Relaxed structures: amorphous SiO2/HfO2 with an oxide layer of 75% Gd and 25% P

Each slab has the added oxide between SiO2 below and HfO2 above. Learned potentials melted, quenched and relaxed it. DFT then relaxed only its middle, for up to 12 steps.

A slab (Gd6Hf24O110P2Si24), relaxed in r2SCAN:
166
Lattice="10.5 0 0 0 10.5 0 0 0 29" pbc="T T F"
O 4.682 3.587 5.05
O 3.889 1.062 5.134
O 5.248 6.187 5.127
O 7.399 4.626 5.162
O 4.439 8.883 5.224
O 2.062 2.992 5.486
Si 5.783 4.693 5.545
O 0.279 1.008 5.566
O 9.86 3.636 5.738
Si 3.622 2.554 5.773
O 8.658 9.953 5.822
O 9.553 6.292 5.896
Si 5.192 7.603 5.922
Si 4.602 10.347 5.931
O 6.201 0.14 6.099
Si 0.587 2.57 6.058
Si 8.778 4.847 6.062
O 6.732 8.081 6.199
O 0.325 8.695 6.333
Si 10.162 10.208 6.364
Si 7.301 9.563 6.601
Si 10.303 7.266 6.987
O 5.727 4.439 7.137
O 4.367 7.405 7.292
O 3.867 2.398 7.392
O 4.069 10.345 7.476
O 8.222 4.952 7.609
O 1.017 6.368 7.603
O 0.714 2.523 7.674
O 10.142 0.188 7.918
O 9.318 7.638 8.231
O 7.586 9.566 8.204
Si 6.739 4.906 8.295
Si 4.22 1.172 8.418
Si 10.347 1.604 8.685
Si 4.479 6.776 8.765
O 8.881 2.224 8.884
O 3.291 5.643 8.852
O 6.04 6.261 8.908
Si 1.7 5.974 9.047
Si 8.418 8.585 9.127
O 5.606 1.225 9.213
O 3.037 1.272 9.491
O 6.847 3.835 9.469
O 0.867 4.776 9.767
O 4.133 7.936 9.843
O 1.633 7.252 10.041
O 0.57 1.305 10.098
Si 8.031 2.921 10.078
Si 2.04 0.793 10.633
O 8.233 8.52 10.64
Si 2.775 8.192 10.72
O 2.144 9.667 10.676
O 9.035 3.905 10.85
Si 5.789 1.345 10.885
O 7.39 1.815 11.042
Si 10.426 4.665 11.098
O 4.868 2.478 11.484
O 9.987 6.158 11.541
O 5.659 10.385 11.523
O 2.309 1.204 12.159
O 0.678 3.788 12.23
O 3.1 7.874 12.283
O 5.694 7.153 12.351
O 0.181 8.717 12.402
Gd 6.867 8.944 12.476
O 3.737 5.287 12.735
Si 10.064 7.289 12.695
Si 4.244 6.772 12.909
Gd 3.51 3.147 13.028
O 10.453 1.325 13.42
O 8.638 7.282 13.537
Gd 1.578 9.984 13.515
Si 0.401 2.922 13.618
O 0.647 6.495 13.735
O 8.178 10.177 13.97
O 9.421 3.389 14.299
O 1.718 3.024 14.465
O 4.282 7.149 14.527
Hf 8.833 1.333 14.683
O 4.595 2.276 14.721
Gd 8.143 5.27 14.716
O 5.966 8.968 14.858
O 3.446 9.486 14.867
P 0.722 7.037 15.182
O 0.31 8.522 15.179
P 4.555 8.5 15.271
O 6.486 4.09 15.362
Gd 8.374 8.67 15.566
Si 5.748 2.706 15.701
O 2.028 6.74 15.807
O 7.028 1.609 15.861
O 10.045 6.264 15.914
O 9.956 0.58 16.053
O 7.363 6.754 16.146
O 4.499 8.099 16.767
O 5.148 2.51 17.307
O 8.019 9.803 17.513
O 1.694 2.163 17.639
Gd 3.252 6.312 17.631
O 8.603 4.675 17.701
O 1.521 4.774 17.717
O 1.826 10.195 17.729
O 5.249 5.231 17.81
O 5.098 10.457 17.79
Hf 0.091 0.977 17.913
Hf 6.865 1.05 17.892
Hf 3.392 1.071 17.963
O 8.722 1.843 17.995
Hf 10.364 5.866 17.966
Hf 7.062 6.116 17.97
O 1.088 7.364 18.384
O 8.91 7.213 18.467
O 6.57 7.763 19.063
Hf 1.711 3.543 19.245
Hf 5.134 3.788 19.207
Hf 8.38 8.924 19.244
Hf 5.057 9.029 19.214
O 6.745 2.475 19.344
Hf 8.648 3.401 19.305
O 3.483 7.839 19.265
Hf 1.765 8.937 19.257
O 3.525 2.457 19.359
O 0.01 2.385 19.502
O 10.284 9.961 19.47
O 3.357 4.934 19.706
O 10.322 4.905 19.745
O 6.843 10.272 19.739
O 3.377 10.356 19.718
O 6.934 4.94 19.75
O 1.609 3.796 21.355
O 5.107 3.795 21.355
O 8.603 3.797 21.358
O 1.618 9.046 21.352
O 5.119 9.045 21.356
O 8.614 9.047 21.352
O 1.611 1.075 21.545
O 8.611 1.078 21.549
O 1.612 6.324 21.549
O 5.112 1.074 21.552
O 5.114 6.325 21.552
O 8.613 6.325 21.55
Hf 3.362 5.211 21.836
Hf 6.861 5.21 21.84
Hf 10.361 5.211 21.838
Hf 3.361 10.461 21.835
Hf 6.862 10.461 21.838
Hf 10.361 10.462 21.831
Hf 1.608 2.546 22.939
Hf 5.108 2.549 22.941
Hf 8.608 2.547 22.942
Hf 1.615 7.799 22.937
Hf 5.116 7.798 22.942
Hf 8.615 7.798 22.939
O 3.357 3.846 23.313
O 6.852 3.843 23.316
O 10.354 3.843 23.312
O 3.366 9.097 23.313
O 6.867 9.094 23.315
O 10.364 9.094 23.305
O 3.356 1.403 23.361
O 6.86 1.4 23.366
O 10.361 1.4 23.362
O 3.364 6.655 23.361
O 6.866 6.651 23.367
O 10.365 6.652 23.366

A slab (Gd6Hf24O110P2Si24), relaxed in r2SCAN:
166
Lattice="10.5 0 0 0 10.5 0 0 0 30" pbc="T T F"
O 6.951 3.549 5.414
O 6.337 0.711 5.483
O 8.089 6.135 5.739
O 4.456 2.57 5.784
O 9.718 8.455 5.796
Si 6.037 2.273 5.925
O 1.895 8.942 5.948
O 7.079 8.586 5.966
O 0.237 0.528 6.091
Si 8.378 7.651 6.331
O 2.039 2.406 6.421
Si 7.242 4.876 6.386
Si 0.393 9.435 6.39
Si 6.135 9.835 6.405
O 3.613 6.975 6.475
O 4.548 9.423 6.455
O 5.799 5.492 6.78
Si 3.227 8.515 6.803
O 9.952 2.892 6.912
Si 0.662 1.818 6.997
Si 3.451 2.865 7.04
O 3.433 4.455 7.322
Si 4.321 5.8 7.346
O 6.229 2.314 7.523
O 8.01 4.345 7.73
O 8.595 7.397 7.919
O 6.647 10.227 7.902
O 0.296 9.447 8.003
Si 8.977 3.139 8.194
O 2.76 8.645 8.377
Si 6.831 1.205 8.523
O 3.767 2.085 8.457
O 0.946 1.65 8.607
O 8.358 1.677 8.625
O 4.397 6.359 8.842
Si 1.286 8.733 9.064
O 0.512 7.299 9.241
Si 9.371 7.263 9.326
O 9.871 3.413 9.537
O 5.939 1.273 9.86
Si 4.455 1.954 9.914
Si 0.475 2.33 10.042
O 9.028 5.888 10.063
O 8.752 8.49 10.224
Si 4.195 7.02 10.293
O 1.137 9.59 10.377
O 3.434 0.924 10.642
O 5.203 8.289 10.629
O 4.708 3.346 10.697
O 2.761 7.414 10.886
O 1.592 3.074 10.98
O 10.355 1.206 11.128
O 6.935 4.869 11.073
O 4.578 5.817 11.376
Si 8.405 5.476 11.508
Si 5.47 4.475 11.593
Si 0.449 10.247 11.645
Si 8.454 8.508 11.823
Si 5.447 8.864 12.145
Si 3.211 0.626 12.21
O 7.043 9.254 12.229
O 9.159 4.359 12.325
O 8.352 6.955 12.306
O 9.73 9.435 12.369
Si 1.914 3.188 12.607
O 4.564 10.273 12.621
O 1.792 10.387 12.588
O 3.095 2.062 12.947
Gd 3.063 6.749 12.948
O 2.473 4.618 13.139
O 5.475 4.153 13.174
O 4.912 7.912 13.302
O 6.655 1.752 13.418
Gd 8.936 2.465 13.415
O 0.624 2.978 13.54
Si 6.248 3.132 14.223
O 1.415 7.014 14.362
O 7.681 3.662 14.728
Gd 5.624 0.202 14.832
O 9.877 0.904 15.097
Gd 1.247 4.665 15.128
O 5.186 2.628 15.355
O 7.644 10.362 15.416
O 9.606 8.834 15.501
P 9.078 10.254 15.826
O 1.614 2.686 16.014
Hf 0.877 7.925 15.969
O 4.001 0.547 16.263
O 3.16 4.676 16.394
O 5.57 8.857 16.353
O 1.329 9.883 16.518
Hf 3.614 2.545 16.69
O 0.818 6.161 16.873
O 2.804 7.859 16.872
Hf 0.548 1.329 17.014
O 9.37 0.086 17.296
Hf 3.015 9.823 17.567
Hf 2.873 6.069 17.752
P 6.021 8.632 17.755
O 2.334 1.258 17.977
O 6.57 7.23 18.034
O 7.04 9.629 18.314
O 4.387 2.86 18.435
O 0 2.344 18.609
O 4.733 8.963 18.673
O 4.541 5.909 18.94
O 2.132 9.394 19.367
O 1.897 5.737 19.454
O 7.056 2.468 19.686
Hf 6.764 5.98 19.678
O 8.636 5.323 19.776
O 9.227 8.187 19.795
Gd 1.974 2.331 19.991
Hf 5.192 2.471 20.232
Hf 7.637 9.423 20.216
Gd 9.076 2.451 20.311
O 9.056 0.212 20.402
O 3.736 0.943 20.355
Hf 10.473 5.88 20.376
Hf 0.269 9.389 20.38
Hf 4.099 9.485 20.613
O 3.439 3.737 20.813
O 5.918 4.538 20.808
Hf 3.735 5.682 20.755
O 6.586 7.594 20.839
O 6.107 0.169 20.896
O 0.524 4.065 20.933
O 0.984 0.666 21.018
O 0.852 7.572 21.037
O 3.571 7.65 21.015
O 10.135 2.352 22.549
O 10.135 5.853 22.55
O 4.884 2.352 22.555
O 4.885 5.852 22.556
O 4.886 9.351 22.555
O 10.136 9.351 22.551
O 2.163 5.847 22.749
O 7.412 5.848 22.75
O 2.164 9.347 22.747
O 2.163 2.347 22.75
O 7.411 2.347 22.751
O 7.413 9.346 22.751
Hf 1.051 0.597 23.034
Hf 6.3 0.596 23.04
Hf 1.05 4.097 23.034
Hf 6.299 4.098 23.039
Hf 1.05 7.597 23.033
Hf 6.299 7.597 23.039
Hf 3.636 2.346 24.14
Hf 8.888 2.347 24.134
Hf 3.635 5.846 24.139
Hf 8.887 5.847 24.136
Hf 3.635 9.346 24.138
Hf 8.888 9.345 24.137
O 4.931 0.599 24.512
O 10.182 0.601 24.507
O 4.931 4.099 24.513
O 10.182 4.098 24.506
O 4.931 7.6 24.513
O 10.183 7.6 24.508
O 2.491 0.597 24.562
O 7.743 0.597 24.563
O 2.49 4.098 24.561
O 7.742 4.098 24.561
O 2.49 7.597 24.561
O 7.742 7.596 24.564

A slab (Gd6Hf24O110P2Si24), relaxed in r2SCAN:
166
Lattice="10.5 0 0 0 10.5 0 0 0 30" pbc="T T F"
O 7.549 8.555 5.429
O 9.002 6.321 5.61
O 10.416 8.448 5.566
O 5.518 10.246 5.773
O 6.22 2.295 5.96
Si 8.935 7.883 5.97
O 3.552 1.296 6.07
O 8.865 1.651 6.154
O 2.024 6.709 6.223
O 2.268 9.375 6.182
O 0.997 1.225 6.299
O 8.237 4.099 6.42
O 0.493 4.634 6.369
Si 5.123 1.172 6.451
Si 1.264 8.144 6.469
Si 6.49 9.203 6.508
Si 9.44 5.14 6.638
Si 2.34 0.419 6.705
Si 7.66 2.62 6.672
Si 10.136 1.412 7.124
Si 1.809 5.321 7.089
O 3.163 4.462 7.391
O 5.609 8.139 7.363
O 8.773 8.165 7.578
O 7.305 10.165 7.556
O 9.89 0.076 8.002
O 0.75 8.021 8.018
O 5.156 1.197 8.088
O 9.471 5.821 8.116
O 10.246 2.674 8.152
O 2.434 0.303 8.314
O 7.465 2.416 8.277
Si 8.641 9.618 8.28
O 1.423 5.681 8.642
O 5.323 3.706 8.789
Si 4.047 4.688 8.783
O 4.529 6.225 8.795
Si 0.167 6.698 8.815
Si 5.025 7.752 8.839
Si 6.013 2.256 8.985
O 3.753 8.69 9.256
Si 2.941 9.997 9.629
Si 10.429 2.551 9.839
O 8.186 9.437 9.822
O 6.105 7.896 10.003
O 1.368 3.167 10.211
O 3.427 4.608 10.229
O 10.426 7.022 10.338
O 0.023 1.02 10.363
O 1.691 9.552 10.535
O 3.884 0.359 10.603
O 5.908 1.929 10.571
O 9.27 3.192 10.797
Si 7.244 8.594 10.855
Si 2.503 3.769 11.186
Si 0.598 10.398 11.359
Si 4.606 1.481 11.471
O 8.155 7.423 11.547
Si 9.782 7.69 11.626
O 9.886 9.322 11.622
O 3.479 2.597 11.816
O 6.664 9.43 12.102
O 1.931 4.813 12.282
Si 9.181 2.923 12.451
O 0.982 0.288 12.854
O 5.218 0.919 12.884
O 8.635 1.5 12.97
O 0.24 3.045 12.968
O 10.217 7.286 13.072
O 8.218 4.013 13.184
Si 5.984 10.041 13.47
Si 1.209 4.228 13.615
Gd 9.299 9.803 13.9
Gd 8.602 6.103 14.075
O 4.986 9.05 14.241
O 5.303 4.097 14.288
O 7.167 0.038 14.442
Gd 6.803 2.374 14.385
O 2.257 3.481 14.537
O 0.218 5.15 14.517
Gd 1.583 1.445 14.662
O 6.153 6.423 14.779
O 8.668 8.074 15.174
P 5.286 5.216 15.274
O 3.946 5.968 15.561
O 0.049 10.37 15.575
O 5.053 1.532 15.662
O 10.489 2.47 15.78
Hf 4.884 7.906 15.862
O 8.725 5.481 16.234
O 7.669 2.761 16.353
Hf 0.005 4.273 16.404
O 2.922 8.168 16.354
O 2.825 0.733 16.456
O 5.826 4.791 16.658
P 4.276 1.105 16.865
O 6.43 7.988 17.04
Gd 9.19 1.2 17.096
Hf 8.348 7.711 17.091
O 1.72 4.636 17.17
Gd 1.284 9.444 17.172
Hf 2.403 6.433 17.358
O 4.901 10.323 17.519
Hf 7.568 4.358 17.569
O 0.485 7.291 17.638
O 8.976 9.396 17.942
O 4.286 2.205 17.973
O 9.512 3.535 18.086
O 4.186 6.663 18.183
O 0.492 0.577 18.399
O 8.583 6.339 18.608
O 8.223 1.307 19.119
O 2.752 9.773 19.208
O 7.235 3.813 19.439
O 1.905 6.361 19.48
Hf 4.886 9.905 19.546
Hf 10.29 6.576 19.61
O 6.803 9.519 19.749
O 2.212 2.298 19.875
Hf 4.029 2.852 19.878
Hf 8.628 10.011 19.902
Hf 1.47 0.542 20.042
Hf 8.926 3.045 20.026
Hf 3.773 6.507 20.085
O 10.047 8.393 20.445
O 4.875 1.187 20.504
O 4.541 4.715 20.459
O 10.048 4.762 20.515
O 4.661 8.209 20.564
O 10.096 1.221 20.659
O 3.474 3.033 22.188
O 8.726 3.036 22.178
O 3.475 6.529 22.187
O 8.727 6.528 22.177
O 3.479 10.029 22.186
O 8.73 10.028 22.177
O 0.754 3.024 22.379
O 6.001 3.028 22.383
O 0.754 6.524 22.381
O 6.003 6.527 22.383
O 0.756 10.025 22.376
O 6.004 10.027 22.378
Hf 4.891 1.277 22.671
Hf 10.144 1.274 22.661
Hf 4.889 4.778 22.673
Hf 10.14 4.775 22.664
Hf 4.892 8.278 22.671
Hf 10.143 8.273 22.662
Hf 2.224 3.023 23.772
Hf 7.479 3.027 23.765
Hf 2.226 6.523 23.772
Hf 7.48 6.525 23.766
Hf 2.226 10.023 23.769
Hf 7.48 10.026 23.763
O 3.522 1.277 24.143
O 8.774 1.279 24.131
O 3.519 4.778 24.146
O 8.772 4.78 24.139
O 3.522 8.276 24.142
O 8.774 8.276 24.134
O 1.079 1.272 24.193
O 6.334 1.276 24.192
O 1.079 4.772 24.194
O 6.332 4.777 24.196
O 1.079 8.275 24.193
O 6.333 8.278 24.194

A slab (Gd6Hf24O110P2Si24), relaxed in r2SCAN:
166
Lattice="10.5 0 0 0 10.5 0 0 0 29" pbc="T T F"
O 6.747 2.186 5.239
O 5.884 4.93 5.153
O 7.482 9.965 5.306
O 4.007 6.961 5.438
O 6.456 7.503 5.451
O 4.28 2.982 5.602
O 2.08 8.963 5.646
O 2.395 1.121 5.721
Si 5.82 3.424 5.809
O 1.711 3.65 5.806
O 1.597 6.34 5.775
Si 5.43 6.338 5.881
Si 7.099 0.85 6.106
Si 2.645 7.499 6.127
Si 7.484 8.54 6.117
Si 2.865 2.581 6.242
O 9.919 5.189 6.225
O 8.898 7.745 6.164
Si 1.023 4.974 6.417
Si 1.762 10.338 6.476
O 0.201 0.15 6.806
O 5.765 0.5 7.006
O 8.332 1.097 7.126
Si 9.241 6.435 7.054
O 6.34 3.605 7.35
O 5.428 6.012 7.496
O 7.943 5.783 7.746
O 2.886 7.628 7.732
O 7.07 8.876 7.665
O 3.097 2.569 7.842
Si 9.657 0.679 7.936
O 2.472 10.2 7.92
O 1.308 4.886 8.019
Si 6.574 5.019 8.133
O 10.321 6.966 8.176
Si 6.027 9.979 8.256
O 10.076 2.051 8.73
Si 3.154 8.936 8.654
Si 0.249 3.646 8.842
O 4.735 9.194 8.784
O 9.545 4.67 9.091
O 9.479 10.243 9.244
O 4.822 1.389 9.437
O 6.863 0.086 9.494
Si 3.411 2.181 9.47
Si 9.798 6.241 9.629
O 6.496 4.828 9.724
O 1.104 3.489 10.201
O 8.53 7.012 10.189
O 2.664 8.908 10.175
O 2.541 1.103 10.393
O 3.72 3.533 10.353
Si 5.976 1.054 10.537
O 0.376 5.957 10.848
Si 9.642 0.026 10.874
O 6.601 2.477 10.929
Gd 7.072 8.45 10.861
Si 7.034 4.025 11.025
Si 2.191 10.15 11.123
O 8.614 3.963 11.217
O 0.611 10.052 11.228
O 9.435 1.534 11.435
Si 0.874 4.535 11.433
O 8.547 9.692 11.677
O 5.864 0.087 11.77
Si 3.728 4.262 11.819
O 4.434 5.733 11.793
Si 9.214 2.889 12.274
O 2.225 4.706 12.27
O 6.564 4.683 12.415
O 0.13 3.634 12.577
O 6.372 7.411 12.621
O 2.733 9.762 12.616
Si 5.668 5.983 12.829
O 4.144 3.31 13.046
Gd 7.406 0.352 13.645
O 8.302 2.705 13.567
O 1.488 0.915 13.866
P 2.026 10.004 14.052
Gd 2.062 2.921 14.318
O 8.115 8.899 14.297
O 5.655 9.646 14.303
O 5.453 5.96 14.424
O 0.942 9.011 14.384
Hf 6.51 7.876 14.909
Gd 5.293 3.508 15.046
O 3.129 9.939 15.097
O 9.19 0.871 15.2
O 6.228 1.48 15.2
O 0.224 3.606 15.215
Hf 8.954 2.777 15.607
O 2.881 4.341 15.838
Hf 4.893 0.115 15.879
O 3.808 2.012 15.872
Gd 9.544 9.254 15.852
O 7.19 3.931 16.131
O 7.909 7.047 16.101
Gd 1.046 5.469 16.449
O 5.588 8.656 16.527
O 9.654 4.676 17.293
O 10.372 7.583 17.264
O 1.738 1.608 17.41
O 7.882 9.846 17.381
O 8.391 2.108 17.452
Hf 3.064 3.128 17.579
O 2.381 7.192 17.556
Hf 8.715 6.437 17.804
Hf 7.084 3.476 18.096
O 4.016 5.253 18.1
O 5.057 0.159 18.166
O 5.113 2.901 18.175
O 1.46 4.237 18.249
Hf 6.263 8.726 18.434
P 3.48 6.591 18.529
O 10.307 9.971 18.679
Hf 8.566 0.565 18.797
O 4.54 7.621 18.829
O 7.336 7.212 18.905
Hf 1.252 0.868 19.131
O 8.119 4.755 19.123
Hf 0.952 7.918 19.052
Hf 10.259 4.245 19.317
O 10.161 2.178 19.402
O 10.237 6.307 19.425
Hf 5.042 1.436 19.602
O 7.12 2.105 19.622
O 3.011 2.185 19.601
O 2.47 6.438 19.726
O 2.132 9.553 19.67
O 7.347 9.822 19.794
O 0.949 0.82 21.328
O 6.201 0.817 21.33
O 0.946 4.307 21.338
O 6.196 4.307 21.332
O 0.948 7.806 21.328
O 6.199 7.807 21.326
O 3.474 0.81 21.519
O 8.724 0.814 21.526
O 3.47 4.306 21.532
O 8.721 4.311 21.535
O 3.47 7.804 21.517
O 8.721 7.812 21.523
Hf 2.354 2.557 21.818
Hf 7.606 2.561 21.82
Hf 2.353 6.054 21.817
Hf 7.606 6.06 21.815
Hf 2.358 9.558 21.805
Hf 7.609 9.562 21.813
Hf 4.94 0.807 22.91
Hf 10.193 0.811 22.913
Hf 4.941 4.305 22.915
Hf 10.19 4.309 22.921
Hf 4.939 7.805 22.905
Hf 10.19 7.81 22.91
O 0.982 2.557 23.292
O 3.79 2.553 23.344
O 6.23 2.559 23.289
O 9.042 2.56 23.349
O 0.98 6.062 23.289
O 3.791 6.06 23.341
O 6.229 6.059 23.282
O 9.04 6.065 23.343
O 0.982 9.562 23.272
O 3.791 9.555 23.33
O 6.229 9.558 23.277
O 9.043 9.561 23.341

A slab (Gd6Hf24O110P2Si24), relaxed in r2SCAN:
166
Lattice="10.5 0 0 0 10.5 0 0 0 30" pbc="T T F"
O 0.84 8.941 5.447
O 9.098 7.178 5.689
O 3.725 9.862 5.71
O 5.346 7.885 5.766
O 6.382 10.398 5.9
O 1.665 0.791 6.013
O 8.989 4.465 5.951
O 8.192 1.866 6.106
O 4.191 5.452 6.142
O 2.261 3.598 6.178
O 6.791 5.821 6.166
Si 9.937 8.491 6.226
Si 2.143 9.735 6.151
Si 5.168 9.394 6.333
O 8.937 9.77 6.315
Si 8.383 5.905 6.436
Si 7.77 0.373 6.614
Si 5.375 6.476 6.564
Si 1.586 2.216 6.776
Si 9.028 3.075 6.803
O 0.037 2.566 6.981
Si 2.922 4.879 6.97
O 1.899 6.135 7.208
O 2.336 8.826 7.512
O 10.449 7.977 7.68
Si 1.474 7.513 7.988
O 5.347 9.317 7.962
O 8.534 5.994 8.061
O 7.542 0.557 8.21
O 2.355 1.893 8.162
O 5.153 6.781 8.161
O 8.458 3.424 8.301
O 3.437 4.273 8.4
Si 5.214 8.133 9.076
Si 2.932 2.97 9.215
Si 8.52 4.809 9.171
O 1.635 7.077 9.506
Si 8.143 0.573 9.72
O 9.802 0.401 9.819
O 3.818 8.406 9.866
O 9.875 4.593 10.013
O 1.786 3.675 10.117
O 3.953 2.177 10.153
O 7.409 5.182 10.255
O 6.248 7.936 10.305
O 7.953 9.714 10.637
O 7.561 1.75 10.686
O 10.17 8.209 10.706
Si 0.972 7.308 10.934
Si 0.61 4.322 10.986
Si 9.583 9.707 10.987
Si 3.408 8.842 11.366
O 3.105 10.407 11.371
Si 3.801 1.357 11.554
O 0.825 5.849 11.622
O 6.201 3.605 11.805
Si 7.014 4.981 11.815
Si 6.059 7.779 11.92
O 2.073 8.043 11.903
O 5.333 1.1 12.002
Si 6.626 2.068 11.982
O 5.936 6.147 12.215
O 0.493 3.337 12.255
O 4.605 8.391 12.354
O 9.917 10.089 12.481
O 2.889 2.142 12.585
O 8.292 5.155 12.826
O 7.074 8.203 13.072
Si 1.819 3.174 13.231
O 7.274 1.985 13.487
O 2.553 4.563 13.46
O 9.771 7.126 13.897
Gd 8.83 9.177 14.08
Si 9.213 5.599 14.165
Gd 1.549 6.307 14.17
O 6.148 4.114 14.438
O 1.262 2.381 14.566
O 10.499 4.77 14.636
Gd 6.38 6.392 14.738
P 6.7 2.753 14.817
O 5.586 1.845 15.338
O 8.241 5.508 15.462
O 7.906 2.809 15.727
O 9.932 9.476 15.907
P 1.714 2.344 16.04
O 2.462 6.416 16.017
O 7.473 7.952 16.084
O 2.531 1.049 16.245
O 2.683 3.506 16.303
O 5.103 6.406 16.403
O 0.488 2.371 16.961
Gd 9.204 4.091 17.026
Hf 4.45 1.702 17.086
Hf 3.601 5.254 17.075
Hf 9.139 8.286 17.136
O 5.072 3.675 17.322
O 5.279 10.468 17.415
O 10.196 6.599 17.531
Gd 6.232 7.251 18.106
Gd 1.183 0.382 18.53
O 7.953 2.686 18.5
O 7.648 5.422 18.547
O 2.964 1.802 18.6
O 2.285 5.588 18.636
O 7.75 9.071 18.6
O 2.32 8.886 18.654
O 10.302 8.976 18.717
O 4.851 5.678 18.921
Hf 1.091 7.252 18.89
O 5.52 1.891 19.038
Hf 6.204 3.859 19.005
Hf 6.107 10.394 19.216
O 5.139 8.59 19.445
O 9.917 4.022 19.74
O 9.958 0.68 19.916
Hf 8.924 2.364 20.188
Hf 3.403 5.282 20.339
Hf 8.784 5.64 20.302
O 10.21 7.082 20.348
Hf 3.434 9.119 20.323
Hf 8.946 9.152 20.271
Hf 3.788 2.015 20.367
O 4.823 3.785 20.508
O 4.725 0.211 20.648
O 7.569 0.211 20.701
O 2.216 0.281 20.697
O 2.494 7.236 20.712
O 7.651 7.363 20.711
O 2.332 3.688 20.799
O 7.504 3.883 20.792
O 3.462 2.035 22.401
O 8.711 2.046 22.393
O 3.464 5.541 22.4
O 8.714 5.532 22.392
O 3.46 9.037 22.401
O 8.709 9.034 22.392
O 0.937 2.039 22.587
O 6.184 2.039 22.587
O 0.94 5.54 22.592
O 6.187 5.538 22.585
O 0.934 9.039 22.587
O 6.183 9.039 22.588
Hf 2.054 0.289 22.883
Hf 7.3 0.289 22.876
Hf 2.056 3.789 22.883
Hf 7.307 3.789 22.878
Hf 2.056 7.29 22.885
Hf 7.303 7.289 22.875
Hf 4.722 2.037 23.983
Hf 9.969 2.038 23.977
Hf 4.724 5.537 23.981
Hf 9.969 5.536 23.979
Hf 4.719 9.037 23.984
Hf 9.967 9.037 23.976
O 8.677 0.29 24.341
O 8.678 7.286 24.345
O 0.617 0.288 24.405
O 3.428 0.287 24.355
O 5.87 0.288 24.408
O 0.621 3.787 24.407
O 3.433 3.79 24.353
O 5.875 3.788 24.406
O 8.68 3.791 24.354
O 0.619 7.29 24.408
O 3.43 7.29 24.356
O 5.873 7.287 24.404
